Computed properties of SrYScTe4 (P2/m)

This crystal was modelled from SrY2Te4 (P2/m; itself a constructed crystal) by replacing 50% of the Y by Sc in an ordered pattern.

Method
We optimised the atoms and lattice with plane-wave HSE06 in our DFT code, keeping the symmetry. We then ran G0W0@r2SCAN (VASP) and LDA+SOC (GPAW) on the result. For comparison we relaxed it with r2SCAN (our DFT code).

Computing times, on virtual CPUs of a shared Intel Xeon server
Method | k-points | One run
HSE06 (our DFT code) | 4×6×4 | 52 s on 4 CPUs
HSE06 (VASP) | 2×4×2 | not given
r2SCAN (our DFT code) | 4×6×4 | 1.9 min on 1 CPU
LDA+SOC (GPAW) | 4×6×4 | not given
GLLB-SC (GPAW) | 4×6×4 | not given
r2SCANh (VASP) | 2×3×2 | not given
G0W0@r2SCAN (VASP) | 3×4×2 | not given
evGW0@r2SCAN (VASP) | 2×3×2 | not given
One run is the wall time to compute the 7-atom cell from scratch, at fixed geometry with those k-points, plus any analysis of its bands, orbitals and charges, which differs between methods. Semilocal runs correct the energies, forces and stresses of HSE06 (VASP) for a coarse k-mesh, and a single run's time leaves them out.

The G0W0@r2SCAN gap is rough, as its basis and k-mesh aren't fully converged.

Properties
Property | Method and value
Band gap (eV) | HSE06 gives 1.25, G0W0@r2SCAN gives 1.71, r2SCAN gives 0.95, LDA+SOC gives 0.20
Formation energy (eV/atom) | HSE06 gives −1.682, r2SCAN gives −1.699
Volume per atom (Å³) | HSE06 gives 35.97, r2SCAN gives 36.12
Harmonic-mean electron mass (m_e) | r2SCAN gives 0.411
Harmonic-mean hole mass (m_e) | r2SCAN gives 0.36

In HSE06 the gap is direct; the valence edge is mainly Te p. The self-consistent evGW0@r2SCAN in the program VASP gives a band gap of 1.80 eV. GAM in the program VASP disagrees on the formation energy, giving −1.001 eV/atom.

Stability
At 0 K, PBEsol in our DFT code finds no imaginary vibration at the zone centre.

Structure
The crystal is monoclinic (P2/m). Its primitive cell in POSCAR format:
SrYScTe4
1.0
7.4506 0 0.0219
0 4.3565 0
-2.3735 0 7.7501
Sr Sc Y Te
1 1 1 4
Direct
0 0 0
0 0.5 0.5
0.5 0 0.5
0.2264 0 0.711
0.7736 0 0.289
0.2558 0.5 0.2756
0.7442 0.5 0.7244

Sr has 6 Te at 3.26 to 3.30 Å; Y has 6 Te at 3.02 to 3.07 Å; Sc has 6 Te at 2.97 to 2.99 Å.